Relaxed point defects in PrLuO3 (Pnma)

Each is one defect in a periodic cell, named by the atoms that it adds and removes. Nearby atoms may have rearranged, and its site needn't be the most stable one. Unless it was free, the lattice is the bulk crystal's, which may come from another functional.

Pr in place of one O atom (Lu16O47Pr17, charge +2, atomic moments summing to 0.7 μB), loosely relaxed in r2SCAN:
80
Lattice="0 0 11.5189 -6.0066 -8.343 5.7594 6.0066 -8.343 5.7594" pbc="T T T"
Pr -0.373 -2.25 3.012
O 1.149 -3.749 3.998
O -1.855 -3.598 4.691
O -0.388 -6.258 5.035
Lu -0.038 -8.303 5.811
Pr -2.739 -6.26 5.821
Pr 3.393 -6.259 5.831
Lu -0.04 -4.209 5.799
Lu -0.001 -0.026 5.755
O 0.347 -2.13 6.518
O 1.845 -7.752 6.887
O -4.287 -7.713 6.918
O 1.871 -4.723 6.86
O 4.8 -7.755 7.426
O -1.377 -7.757 7.477
O -1.338 -4.771 7.498
O -2.626 -10.534 7.804
O 3.33 -10.449 7.893
Lu -3.265 -8.677 8.496
Pr 0.893 -6.214 8.532
Lu 3.112 -8.403 8.592
Lu 2.945 -12.46 8.729
Pr -0.325 -2.172 8.747
Pr -0.324 -10.337 8.751
Pr -1.777 -6.285 9.266
O 3.009 -6.25 9.34
O 1.214 -8.75 9.731
O 1.211 -3.777 9.71
O 1.201 -11.797 9.811
O -4.853 -9.115 9.803
O 4.255 -8.947 10.332
O -1.856 -8.781 10.282
O -1.859 -3.742 10.296
O -1.802 -11.871 10.353
O -0.308 -14.6 10.745
O -0.245 -6.256 10.997
Pr 2.649 -10.303 11.349
Pr -3.348 -10.43 11.42
Lu -0.004 -12.477 11.496
Lu -0.024 -8.345 11.545
Lu -0.023 -4.168 11.544
Lu -0.007 -0.039 11.499
Pr 3.366 -6.266 11.668
Pr -2.765 -6.254 12.076
O 0.333 -10.41 12.277
O 0.342 -2.103 12.277
O 1.827 -7.819 12.623
O 1.841 -4.696 12.602
O 1.741 -13.127 12.665
O -4.261 -7.832 12.741
O -1.198 -13.107 13.182
O 4.789 -7.767 13.228
O -1.203 -7.817 13.35
O -1.2 -4.685 13.351
O 3.374 -10.334 13.577
O -2.665 -10.402 13.651
Pr 0.235 -14.602 14.287
Lu -2.872 -12.443 14.346
Lu 2.762 -12.2 14.267
Pr 0.36 -6.252 14.336
Lu 3.011 -8.321 14.4
Lu 3.011 -4.196 14.393
Pr -0.356 -10.259 14.536
Lu -3.057 -8.394 14.486
O -3.364 -6.255 15.035
O 2.726 -6.257 15.097
O 1.167 -8.78 15.543
O 1.157 -11.758 15.558
O -4.801 -9.06 15.573
O -1.742 -11.903 16.087
O 4.208 -8.989 16.116
O -1.846 -8.918 16.202
O -0.284 -14.602 16.58
Pr -3.352 -10.555 17.1
Pr 2.657 -10.433 17.176
Lu -0.001 -12.491 17.275
O 0.35 -10.385 18.04
O 1.749 -13.022 18.497
O -1.221 -13.108 18.98
Pr 0.246 -14.604 20.017

Pr in place of one O atom (Lu16O47Pr17, charge +4, atomic moments summing to 0.4 μB), loosely relaxed in r2SCAN:
80
Lattice="0 0 11.5189 -6.0066 -8.343 5.7594 6.0066 -8.343 5.7594" pbc="T T T"
Pr -0.334 -2.192 3.018
O 1.209 -3.744 3.957
O -1.822 -3.84 4.74
O -0.284 -6.31 5.095
Lu 0.045 -0.092 5.7
Lu 0.095 -8.309 5.766
Pr 3.275 -6.273 5.828
Lu 0.067 -4.209 5.779
Pr -2.628 -6.259 5.88
O 0.367 -2.155 6.45
O -4.247 -7.891 6.846
O 1.862 -7.867 6.924
O 1.818 -4.812 6.938
O 4.694 -7.843 7.35
O -1.184 -7.73 7.497
O -1.144 -4.722 7.575
O -2.547 -10.36 7.794
O 3.328 -10.515 8.107
Pr 0.414 -6.277 8.506
Lu -2.971 -12.473 8.639
Lu -2.968 -8.357 8.625
Lu -2.917 -4.188 8.593
Pr -0.363 -2.105 8.642
Lu 3.084 -8.311 8.735
Pr -0.148 -10.397 8.972
O 2.703 -6.249 9.415
O -3.647 -6.066 9.623
O -4.732 -9.046 9.716
O 1.169 -3.544 9.74
O 1.253 -12.041 9.764
O 1.308 -8.907 9.841
O -1.715 -11.801 10.278
O 4.316 -9.124 10.336
O -1.777 -8.773 10.417
O -1.919 -3.633 10.446
O -0.361 -14.552 10.709
O -0.278 -6.276 10.757
Pr 2.748 -10.547 11.344
Pr -3.274 -10.363 11.446
Lu -0.002 -12.538 11.501
Lu 0.144 -8.306 11.549
Lu -0.065 -4.253 11.466
Pr 3.424 -6.163 11.637
Pr -2.483 -6.526 11.708
O 0.372 -10.431 12.122
O -0.08 -2.044 12.157
O 2.047 -4.277 12.383
O -4.078 -8.011 12.627
O 1.834 -7.577 12.637
O 1.777 -13.167 12.707
O -1.281 -13.22 13.109
O 4.858 -7.751 13.178
O -1.085 -4.823 13.297
O -1.087 -7.943 13.378
O 3.284 -10.45 13.638
O -2.592 -10.475 13.677
Pr 0.263 -14.769 14.024
Lu 3.019 -8.332 14.298
Lu -2.945 -12.53 14.387
Pr -0.278 -10.296 14.35
Pr 0.395 -6.317 14.402
Lu -2.913 -4.313 14.444
Lu -2.974 -8.444 14.472
O 2.782 -6.193 14.992
O -3.293 -6.397 15.192
O 1.123 -8.71 15.406
O -4.889 -8.912 15.466
O -1.343 -12.08 15.856
O 4.177 -8.824 16.035
O -0.439 -14.865 16.286
O -1.801 -9.248 16.356
Pr 0.742 -13.038 16.781
Lu 5.893 -8.217 17.127
Pr -3.953 -10.31 17.173
Pr 3.003 -10.25 17.391
Lu -1.342 -11.098 17.686
O 0.578 -10.497 17.977
O 1.973 -13.42 18.545
O -1.064 -12.958 18.783
Pr 0.357 -14.609 20.003

Pr in place of one O atom (Lu16O47Pr17, charge -2, atomic moments summing to 0.6 μB), loosely relaxed in r2SCAN:
80
Lattice="0 0 11.5189 -6.0066 -8.343 5.7594 6.0066 -8.343 5.7594" pbc="T T T"
Lu 2.977 -4.137 2.925
Pr -0.354 -2.132 3.001
O 1.18 -3.631 4.021
O -1.728 -3.561 4.469
O -0.409 -6.307 5.047
Lu -0.041 -4.209 5.724
Lu -0.015 -8.349 5.809
Pr -2.743 -6.357 5.93
Pr 3.371 -6.194 5.886
O 0.262 -2.12 6.399
O -4.029 -8.209 6.684
O 1.838 -4.663 6.826
O 1.809 -7.703 6.871
O 4.717 -7.776 7.371
O -1.146 -4.772 7.484
O -1.101 -7.843 7.667
O 3.309 -10.434 7.937
O -2.698 -10.393 8.044
O -3.676 -6.144 8.316
Lu 2.986 -8.342 8.587
Pr 0.356 -6.214 8.616
Lu 2.966 -4.123 8.637
Lu -3.037 -8.192 8.719
Pr -0.317 -2.091 8.697
Pr -0.403 -10.28 8.824
O 2.818 -6.243 9.288
O 1.144 -11.809 9.679
O -4.828 -8.894 9.749
O 1.069 -3.772 9.682
O 1.233 -8.847 9.799
O -1.809 -3.442 10.071
O 4.29 -8.88 10.244
O -1.801 -11.917 10.419
O -1.814 -8.843 10.538
O -0.208 -14.578 10.871
O -0.053 -6.325 10.894
Pr 2.709 -10.456 11.189
Pr -3.401 -10.432 11.434
Lu 0.067 -12.468 11.481
Lu -0.231 -4.208 11.46
Lu 0.132 -8.397 11.616
Pr 3.27 -6.127 11.621
O 2.158 -12.686 12.054
Pr -2.319 -6.781 12.065
O 0.107 -2.131 12.195
O 0.428 -10.444 12.298
O 1.794 -4.525 12.612
O 1.811 -7.619 12.712
O -4.295 -8.049 12.825
O -1.22 -13.034 13.213
O 4.742 -7.732 13.186
O 3.375 -10.296 13.443
O -1.111 -4.8 13.399
O -0.946 -8.124 13.584
O -2.665 -10.454 13.664
Lu 3.007 -12.329 13.977
Lu 3.01 -8.332 14.347
Pr 0.002 -14.603 14.413
Pr 0.383 -6.26 14.354
Pr -0.337 -10.389 14.515
Lu -3.008 -8.452 14.556
O -3.327 -6.326 15.113
O 2.682 -6.239 15.167
O -4.798 -9.06 15.574
O 1.252 -8.963 15.596
O 4.313 -8.845 15.993
O -1.935 -12.003 16.22
O -1.809 -9.049 16.276
Pr 2.217 -13.482 16.431
O -0.332 -14.539 16.681
Pr 2.778 -10.277 17.163
Lu -0.005 -16.665 17.276
Pr -3.481 -10.474 17.349
Lu -5.983 -8.356 17.259
Lu -0.198 -12.33 17.477
O 0.355 -10.364 18.124
O 1.406 -13.213 18.707
O -1.352 -13.153 19.058
Pr 0.269 -14.679 20.046
Lu 2.938 -12.555 20.065

Pr in place of one O atom (Lu16O47Pr17, charge -4, atomic moments summing to 0.5 μB), loosely relaxed in r2SCAN:
80
Lattice="0 0 11.5189 -6.0066 -8.343 5.7594 6.0066 -8.343 5.7594" pbc="T T T"
Pr -0.348 -2.183 3.004
O 1.218 -3.661 4.065
O -1.698 -3.557 4.429
O -0.397 -6.326 5.069
Lu -0.064 -4.207 5.728
Lu -0.006 -8.383 5.825
Pr -2.729 -6.388 5.927
Pr 3.365 -6.158 5.902
O 0.248 -2.117 6.382
O -4.063 -8.224 6.72
O 1.799 -7.672 6.885
O 1.793 -4.661 6.861
O 4.702 -7.728 7.358
O -1.164 -4.78 7.469
O -1.107 -7.855 7.679
O -2.686 -10.403 8.044
O 3.3 -10.401 7.969
O -3.612 -6.128 8.261
Lu 3.004 -8.309 8.589
Pr 0.327 -6.204 8.614
Lu -3.015 -12.479 8.691
Lu 2.936 -4.12 8.665
Pr -0.329 -2.072 8.671
Lu -3.052 -8.179 8.753
Pr -0.409 -10.283 8.875
O 2.762 -6.229 9.314
O 1.141 -11.822 9.66
O 1.033 -3.752 9.698
O -4.789 -9.017 9.763
O 1.239 -8.822 9.802
O -1.822 -3.418 9.98
O 4.318 -8.877 10.229
O -1.79 -11.937 10.439
O -1.8 -8.866 10.54
O -0.179 -14.578 10.903
O -0.091 -6.308 10.901
Pr 2.725 -10.466 11.123
Pr -3.41 -10.452 11.443
Lu 0.116 -12.476 11.529
Lu -0.337 -4.197 11.463
Lu 0.009 -0.014 11.514
Lu 0.136 -8.371 11.624
Pr 3.283 -6.091 11.625
O 2.256 -12.685 11.934
Pr -2.347 -6.801 12.069
O 0.447 -10.427 12.233
O 0.047 -2.129 12.182
O 1.803 -4.489 12.62
O 1.811 -7.588 12.712
O -4.301 -8.102 12.85
O -1.34 -13.039 13.167
O 4.751 -7.741 13.157
O 3.347 -10.28 13.398
O -0.995 -4.728 13.502
O -0.932 -8.125 13.594
O -2.652 -10.468 13.682
Lu 2.949 -12.324 13.94
Lu 3.015 -8.334 14.33
Pr 0.057 -14.517 14.369
Pr 0.398 -6.269 14.378
Pr -0.277 -10.453 14.485
Lu -2.978 -8.475 14.569
O -3.297 -6.34 15.074
O 2.705 -6.245 15.164
O -4.788 -9.057 15.592
O 1.25 -8.954 15.581
O 4.344 -8.842 15.948
O -1.973 -12.031 16.263
O -1.83 -9.046 16.331
Pr 2.197 -13.48 16.446
O -0.373 -14.498 16.661
Lu 0.037 -16.609 17.221
Pr 2.795 -10.296 17.166
Pr -3.519 -10.494 17.365
Lu -0.183 -12.311 17.5
O 0.386 -10.357 18.193
O 1.346 -13.28 18.732
O -1.352 -13.171 19.079
Lu 2.945 -12.554 19.963
Pr 0.262 -14.711 20.077

Lu in place of one O atom (Lu17O47Pr16, charge +1), relaxed in r2SCAN:
80
Lattice="0 0 11.5189 -6.0066 -8.343 5.7594 6.0066 -8.343 5.7594" pbc="T T T"
Lu 2.997 -4.168 2.882
Pr -0.39 -2.132 2.976
O 1.123 -3.646 3.961
O -1.85 -3.605 4.677
O -0.192 -6.257 5.258
Lu -0.048 -4.069 5.748
Pr 3.384 -6.257 5.829
Pr -2.661 -6.256 5.968
O 0.326 -2.063 6.509
O 2.006 -8.059 6.667
O -4.132 -7.96 6.695
O 2.008 -4.455 6.662
O 4.87 -7.823 7.531
O -1.156 -7.759 7.632
O -1.159 -4.746 7.628
Pr 0.853 -6.254 7.836
O -2.669 -10.47 7.859
O 3.312 -10.47 7.924
Lu -3.191 -8.526 8.526
Lu 3.046 -8.398 8.638
Lu 2.936 -12.513 8.731
Pr -0.336 -10.325 8.77
Pr -0.339 -2.189 8.765
O 2.768 -6.258 9.243
Lu -1.46 -6.246 9.345
O 1.138 -11.864 9.753
O -4.873 -8.927 9.755
O 1.234 -8.89 9.825
O 1.231 -3.624 9.818
O -1.791 -11.807 10.333
O -1.841 -8.626 10.309
O -1.844 -3.902 10.305
O 4.196 -8.945 10.375
O -0.361 -14.602 10.789
O -0.317 -6.259 11.082
Pr 2.601 -10.409 11.375
Lu -0.031 -12.484 11.491
Pr -3.349 -10.413 11.458
Lu 5.964 -8.346 11.528
Lu -0.006 -8.34 11.585
Pr 3.285 -6.26 11.616
Lu -0.004 -4.174 11.582
Pr -2.719 -6.258 12.016
O 0.265 -10.414 12.256
O 0.264 -2.103 12.255
O 1.87 -12.907 12.459
O -4.28 -7.807 12.73
O 1.795 -7.765 12.675
O 1.802 -4.744 12.665
O 4.746 -7.73 13.226
O -1.138 -13.044 13.29
O -1.199 -7.816 13.39
O -1.198 -4.697 13.388
O 3.336 -10.386 13.615
O -2.691 -10.39 13.681
Pr 0.261 -14.604 14.328
Lu 2.805 -12.324 14.283
Lu -2.96 -12.459 14.397
Lu 2.996 -8.345 14.402
Pr 0.349 -6.254 14.374
Pr -0.391 -10.377 14.498
Lu -3.071 -8.346 14.49
O 2.689 -6.256 15.138
O -3.391 -6.258 15.157
O 1.13 -11.927 15.517
O -4.867 -8.997 15.511
O 1.13 -8.874 15.489
O -1.812 -11.91 16.134
O 4.216 -9.053 16.089
O -1.843 -8.912 16.19
O -0.351 -14.6 16.537
Pr -3.405 -10.446 17.139
Pr 2.656 -10.441 17.219
Lu 5.977 -8.375 17.247
Lu -0.044 -12.511 17.288
Lu -0.047 -8.444 17.271
O 0.324 -10.451 18.033
O 1.729 -13.051 18.487
O -1.262 -13.132 18.984
Pr 0.256 -14.601 20.034

Lu in place of one O atom (Lu17O47Pr16, charge +3), loosely relaxed in r2SCAN:
80
Lattice="0 0 11.5189 -6.0066 -8.343 5.7594 6.0066 -8.343 5.7594" pbc="T T T"
Pr -0.354 -2.249 2.996
O 1.133 -3.755 4.018
O -1.871 -3.659 4.719
O -0.376 -6.258 5.124
Lu -0.038 -8.323 5.814
Pr -2.751 -6.259 5.8
Pr 3.409 -6.262 5.832
Lu -0.037 -4.191 5.811
O 0.355 -2.124 6.527
O -4.238 -7.778 6.858
O 1.872 -7.783 6.883
O 1.874 -4.735 6.879
O 4.825 -7.77 7.438
O -1.24 -7.696 7.675
O -1.244 -4.809 7.669
O -2.653 -10.492 7.825
O 3.347 -10.472 7.901
Pr 0.924 -6.256 8.423
Lu -3.242 -8.625 8.525
Lu 3.139 -8.425 8.607
Lu 2.947 -12.489 8.711
Pr -0.316 -10.327 8.754
Pr -0.319 -2.191 8.752
Lu -1.677 -6.249 9.198
O 2.986 -6.259 9.324
O 1.223 -8.763 9.735
O 1.219 -3.759 9.729
O 1.192 -11.809 9.785
O -4.856 -9.074 9.787
O 4.256 -8.996 10.34
O -1.916 -8.61 10.324
O -1.916 -3.902 10.321
O -1.808 -11.819 10.351
O -0.315 -14.601 10.745
O -0.286 -6.258 10.764
Pr 2.63 -10.348 11.345
Pr -3.34 -10.377 11.436
Lu -0.018 -12.47 11.481
Lu 5.987 -8.366 11.513
Lu -0.013 -8.311 11.544
Lu -0.015 -4.203 11.543
Lu -0.015 -0.046 11.48
Pr 3.356 -6.258 11.675
Pr -2.757 -6.264 12.002
O 0.297 -10.386 12.242
O 0.296 -2.131 12.241
O 1.771 -13.076 12.614
O 1.794 -7.772 12.648
O 1.804 -4.732 12.638
O -4.265 -7.817 12.724
O -1.184 -13.096 13.194
O 4.759 -7.748 13.21
O -1.207 -7.78 13.327
O -1.208 -4.743 13.323
O 3.351 -10.361 13.586
O -2.66 -10.389 13.662
Pr 0.245 -14.603 14.266
Lu 2.758 -12.227 14.282
Lu -2.867 -12.436 14.366
Lu 3.006 -8.327 14.402
Pr 0.36 -6.258 14.391
Lu 3.006 -4.184 14.401
Pr -0.355 -10.259 14.514
Lu -3.062 -8.37 14.475
O -3.383 -6.258 15.068
O 2.74 -6.254 15.115
O 1.148 -11.777 15.548
O -4.814 -9.056 15.547
O 1.135 -8.759 15.542
O -1.754 -11.867 16.101
O 4.2 -9.031 16.11
O -1.872 -8.855 16.243
O -0.272 -14.601 16.549
Pr -3.379 -10.513 17.106
Pr 2.665 -10.471 17.193
Lu -0.019 -12.491 17.272
O 0.356 -10.391 18.049
O 1.747 -13.045 18.476
O -1.244 -13.106 18.971
Pr 0.247 -14.6 20.003

Lu in place of one O atom (Lu17O47Pr16, charge +5), relaxed in r2SCAN:
80
Lattice="0 0 11.5189 -6.0066 -8.343 5.7594 6.0066 -8.343 5.7594" pbc="T T T"
Pr -0.344 -2.239 2.998
O 1.101 -3.821 3.971
O -1.9 -3.658 4.79
O -0.374 -6.258 5.191
Lu -0.042 -8.345 5.802
Pr -2.746 -6.26 5.808
Pr 3.388 -6.26 5.824
Lu -0.041 -4.17 5.799
O 0.395 -2.101 6.422
O 1.856 -4.713 6.848
O 1.855 -7.804 6.851
O -4.279 -7.689 7.006
O 4.742 -7.764 7.394
O -1.267 -7.679 7.739
O -1.273 -4.847 7.734
O -2.584 -10.529 7.778
O 3.325 -10.472 7.927
Pr 0.846 -6.256 8.28
Lu -3.171 -8.707 8.46
Pr -0.196 -10.489 8.645
Lu 3.081 -8.413 8.604
Pr -0.195 -2.011 8.637
Lu 2.979 -12.467 8.766
O 2.915 -6.256 9.291
Lu -1.746 -6.264 9.396
O -4.817 -9.062 9.744
O 1.163 -8.86 9.714
O 1.156 -3.647 9.707
O 1.23 -11.87 9.849
O -1.776 -11.707 10.316
O 4.252 -8.933 10.323
O -2.215 -8.129 10.441
O -2.231 -4.404 10.443
O -0.107 -6.256 10.603
O -0.313 -14.599 10.784
Pr 2.635 -10.283 11.327
Lu -0.035 -12.444 11.499
Pr -3.335 -10.3 11.469
Lu 0.022 -8.285 11.54
Lu 0.024 -4.228 11.536
Lu -0.034 -0.069 11.5
Pr 3.368 -6.261 11.635
Pr -2.723 -6.252 12.25
O 0.299 -2.146 12.249
O 0.296 -10.366 12.251
O 1.83 -7.801 12.592
O 1.835 -4.71 12.58
O 1.724 -13.171 12.763
O -4.291 -7.86 12.792
O -1.266 -13.091 13.152
O 4.796 -7.773 13.206
O -1.157 -7.786 13.353
O -1.157 -4.726 13.351
O 3.421 -10.334 13.55
O -2.682 -10.385 13.691
Pr 0.124 -14.599 14.161
Lu 2.835 -12.159 14.221
Lu -2.927 -12.445 14.363
Lu 3.022 -8.33 14.398
Pr -0.342 -10.278 14.517
Lu -3.022 -8.384 14.523
Pr 0.394 -6.254 14.466
O -3.296 -6.254 15.011
O 2.779 -6.256 15.088
O 1.188 -11.796 15.507
O 1.108 -8.706 15.502
O -4.778 -8.974 15.603
O -1.758 -11.923 16.083
O 4.233 -9.144 16.078
O -1.902 -8.849 16.312
O -0.171 -14.601 16.48
Pr -3.375 -10.57 17.079
Lu 0.008 -16.667 17.221
Lu 0.004 -12.534 17.225
Pr 2.663 -10.546 17.225
O 0.392 -10.414 17.948
O 1.712 -12.999 18.554
O -1.215 -13.101 18.963
Pr 0.253 -14.605 20.032
Lu -2.983 -12.527 20.153

Lu in place of one O atom (Lu17O47Pr16, charge -1), loosely relaxed in r2SCAN:
80
Lattice="0 0 11.5189 -6.0066 -8.343 5.7594 6.0066 -8.343 5.7594" pbc="T T T"
Pr -0.317 -2.205 3.077
O 1.155 -3.734 4.045
O -1.766 -3.534 4.6
O -0.288 -6.294 5.147
Pr 3.389 -6.218 5.8
Pr -2.771 -6.354 5.912
Lu -0.072 -4.227 5.92
O 2.14 -8.163 6.487
O 0.31 -2.113 6.53
O 1.99 -4.602 6.715
O -4.112 -8.082 6.766
O -1.757 -4.646 7.208
O 4.858 -7.65 7.464
O -1.24 -7.723 7.6
O 3.389 -10.456 7.944
O -2.67 -10.482 7.967
Pr 0.973 -6.642 8.04
Lu 3.15 -8.37 8.565
Lu 2.995 -12.512 8.699
Lu -3.099 -8.454 8.662
Lu 2.86 -4.14 8.726
Pr -0.344 -10.403 8.82
Pr -0.375 -2.074 8.786
Lu -1.233 -5.893 9.005
O 3.03 -6.239 9.398
O 1.257 -8.859 9.74
O 1.233 -11.868 9.845
O -4.778 -9.027 9.856
O 1.304 -3.287 9.991
O -1.769 -3.767 10.167
O -1.815 -12.008 10.38
O -1.775 -8.992 10.357
O 4.277 -8.897 10.353
O -0.337 -14.598 10.787
O -0.403 -6.25 11.005
Pr 2.693 -10.326 11.318
Pr -3.373 -10.566 11.433
Lu -0.021 -12.487 11.542
Lu -0.002 -8.325 11.514
Lu 0.031 -4.155 11.536
Lu -5.981 -8.367 11.557
Pr 3.373 -6.271 11.668
Pr -2.699 -6.2 11.817
O 0.356 -10.424 12.257
O 0.223 -2.086 12.307
O 1.844 -7.806 12.589
O 1.549 -13.305 12.744
O -4.235 -7.721 12.686
O 1.805 -4.756 12.653
O -1.226 -12.853 13.338
O -1.207 -7.816 13.304
O 4.787 -7.819 13.279
O -1.175 -4.689 13.33
O 3.28 -10.364 13.587
O -2.786 -10.397 13.688
Lu 2.682 -12.284 14.259
Pr 0.098 -14.443 14.392
Lu 2.94 -8.369 14.407
Lu -3.057 -8.334 14.409
Pr 0.305 -6.272 14.356
Lu 2.983 -4.206 14.401
Pr -0.494 -10.426 14.465
O 2.658 -6.292 15.09
O -3.35 -6.23 15.112
O 1.036 -8.859 15.386
O -4.948 -8.739 15.429
O 1.014 -11.943 15.523
O 4.215 -9.045 16.081
O -1.844 -11.911 16.198
O -1.87 -8.863 16.168
O -0.263 -14.584 16.689
Pr -3.368 -10.351 17.244
Lu -0.015 -8.413 17.241
Lu -0.056 -12.466 17.346
Pr 2.679 -10.442 17.276
Lu 5.968 -8.371 17.284
O 0.306 -10.41 18.076
O 1.856 -12.899 18.382
O -1.198 -13.119 19.081
Pr 0.298 -14.677 20.075

Lu in place of one O atom (Lu17O47Pr16, charge -3, atomic moments summing to 1.1 μB), loosely relaxed in r2SCAN:
80
Lattice="0 0 11.5189 -6.0066 -8.343 5.7594 6.0066 -8.343 5.7594" pbc="T T T"
Pr -0.329 -2.309 3.033
O 1.092 -3.895 3.988
O -1.802 -3.625 4.634
O -0.43 -6.286 5.01
Lu -5.99 -8.337 5.758
Lu 0.016 -0.139 5.79
Lu -0.018 -8.26 5.864
Pr 3.386 -6.26 5.862
Pr -2.75 -6.212 5.868
Lu 0.016 -4.302 5.9
O -3.945 -8.163 6.343
O 0.328 -2.203 6.578
O 1.934 -7.893 6.823
O 1.983 -4.636 6.808
O 4.747 -7.621 7.323
O -1.463 -8.046 7.464
O -1.396 -4.65 7.501
O -2.806 -10.492 7.906
O 3.399 -10.448 7.864
Lu -3.448 -8.407 8.479
Lu 3.161 -8.403 8.588
Lu 2.919 -12.477 8.686
Pr -0.466 -10.127 8.79
Pr -0.445 -2.147 8.779
Lu -1.378 -6.373 8.919
Pr 1.098 -6.293 8.927
O 3.508 -6.247 9.317
O 1.153 -11.698 9.68
O 1.228 -3.624 9.773
O 1.375 -8.8 9.856
O -4.744 -9.31 9.968
O -1.804 -11.822 10.307
O 4.338 -9.03 10.304
O -1.86 -8.754 10.312
O -1.876 -3.616 10.324
O -0.305 -14.55 10.724
O -0.526 -6.209 10.968
Lu 0.001 -12.438 11.399
Pr 2.639 -10.439 11.401
Pr -3.287 -10.432 11.467
Lu -0.012 -8.264 11.527
Lu -0.033 -4.158 11.505
Pr 3.342 -6.265 11.668
Pr -2.754 -6.258 11.847
O 0.241 -10.34 12.204
O 0.278 -2.085 12.226
O 1.935 -12.695 12.304
O -4.206 -7.875 12.676
O 1.751 -7.739 12.726
O 1.759 -4.73 12.674
O -1.137 -12.857 13.178
O 4.768 -7.943 13.274
O -1.215 -7.771 13.323
O -1.194 -4.645 13.34
O -2.684 -10.373 13.73
O 3.211 -10.401 13.692
Lu 2.759 -12.449 14.307
Pr 0.329 -6.192 14.315
Lu -2.925 -12.448 14.403
Lu 2.947 -8.35 14.439
Lu 2.987 -4.18 14.401
Pr -0.365 -10.358 14.506
Lu -3.033 -8.329 14.477
Pr -0.081 -14.449 14.559
O 2.701 -6.281 15.138
O -3.46 -6.222 15.082
O -4.974 -8.873 15.355
O 1.04 -12.001 15.524
O 1.183 -8.93 15.605
O -1.721 -8.975 16.079
O -1.791 -11.929 16.188
O 4.177 -8.934 16.152
O -0.214 -14.65 16.862
Pr -3.351 -10.392 17.175
Pr 2.637 -10.403 17.184
Lu -0.052 -12.442 17.392
O 0.312 -10.389 18.085
O 1.782 -12.993 18.427
O -1.277 -13.176 19.035
Pr 0.266 -14.727 19.976

Lu in place of one O atom (Lu17O47Pr16, charge +2, atomic moments summing to 0.7 μB), loosely relaxed in r2SCAN:
80
Lattice="0 0 11.5189 -6.0066 -8.343 5.7594 6.0066 -8.343 5.7594" pbc="T T T"
Pr -0.367 -2.227 2.987
O 1.124 -3.748 3.989
O -1.856 -3.628 4.706
O -0.341 -6.258 5.152
Lu -0.036 -8.35 5.797
Pr 3.406 -6.26 5.841
Lu -0.035 -4.163 5.79
Pr -2.713 -6.26 5.924
O 0.362 -2.106 6.505
O -4.208 -7.893 6.762
O 1.892 -7.821 6.841
O 1.894 -4.695 6.837
O 4.833 -7.784 7.45
O -1.181 -7.725 7.681
O -1.188 -4.776 7.672
O -2.651 -10.477 7.835
O 3.329 -10.476 7.915
Pr 0.846 -6.255 8.292
Lu -3.225 -8.576 8.512
Lu -2.997 -12.515 8.64
Lu 3.117 -8.409 8.621
Lu 2.949 -12.522 8.736
Pr -0.314 -10.32 8.738
Pr -0.319 -2.199 8.733
O 2.918 -6.259 9.309
Lu -1.664 -6.239 9.309
O 1.221 -3.711 9.747
O 1.171 -11.82 9.764
O -4.86 -9.034 9.766
O 1.227 -8.812 9.756
O -1.816 -11.786 10.344
O -1.912 -8.559 10.34
O -1.913 -3.962 10.331
O 4.238 -8.982 10.351
O -0.351 -14.602 10.749
O -0.205 -6.26 10.821
Pr 2.612 -10.369 11.349
Pr -3.333 -10.344 11.449
Lu -0.036 -12.461 11.468
Lu 5.981 -8.353 11.506
Lu -0.033 -0.056 11.464
Lu -0.003 -8.308 11.553
Lu -0.003 -4.207 11.551
Pr 3.328 -6.257 11.65
Pr -2.745 -6.263 12.024
O 0.273 -10.386 12.238
O 0.269 -2.132 12.236
O 1.792 -12.978 12.526
O 1.82 -4.718 12.639
O -4.274 -7.825 12.732
O 1.809 -7.781 12.652
O -1.176 -13.086 13.21
O 4.761 -7.746 13.211
O -1.186 -7.8 13.36
O -1.187 -4.724 13.354
O 3.35 -10.375 13.589
O -2.675 -10.386 13.674
Pr 0.265 -14.606 14.267
Lu 2.766 -12.271 14.264
Lu -2.888 -12.449 14.381
Lu 3.01 -8.338 14.4
Pr 0.367 -6.257 14.404
Pr -0.368 -10.277 14.508
Lu -3.061 -8.338 14.499
O 2.74 -6.254 15.122
O -3.413 -6.258 15.152
O 1.145 -11.812 15.531
O -4.836 -9.047 15.522
O 1.13 -8.767 15.518
O -1.773 -11.876 16.114
O 4.192 -9.071 16.1
O -1.853 -8.886 16.227
O -0.3 -14.6 16.526
Pr -3.396 -10.488 17.117
Pr 2.671 -10.506 17.206
Lu -0.026 -12.503 17.265
O 0.362 -10.408 18.03
O 1.736 -13.039 18.488
O -1.244 -13.11 18.972
Pr 0.25 -14.599 20.011
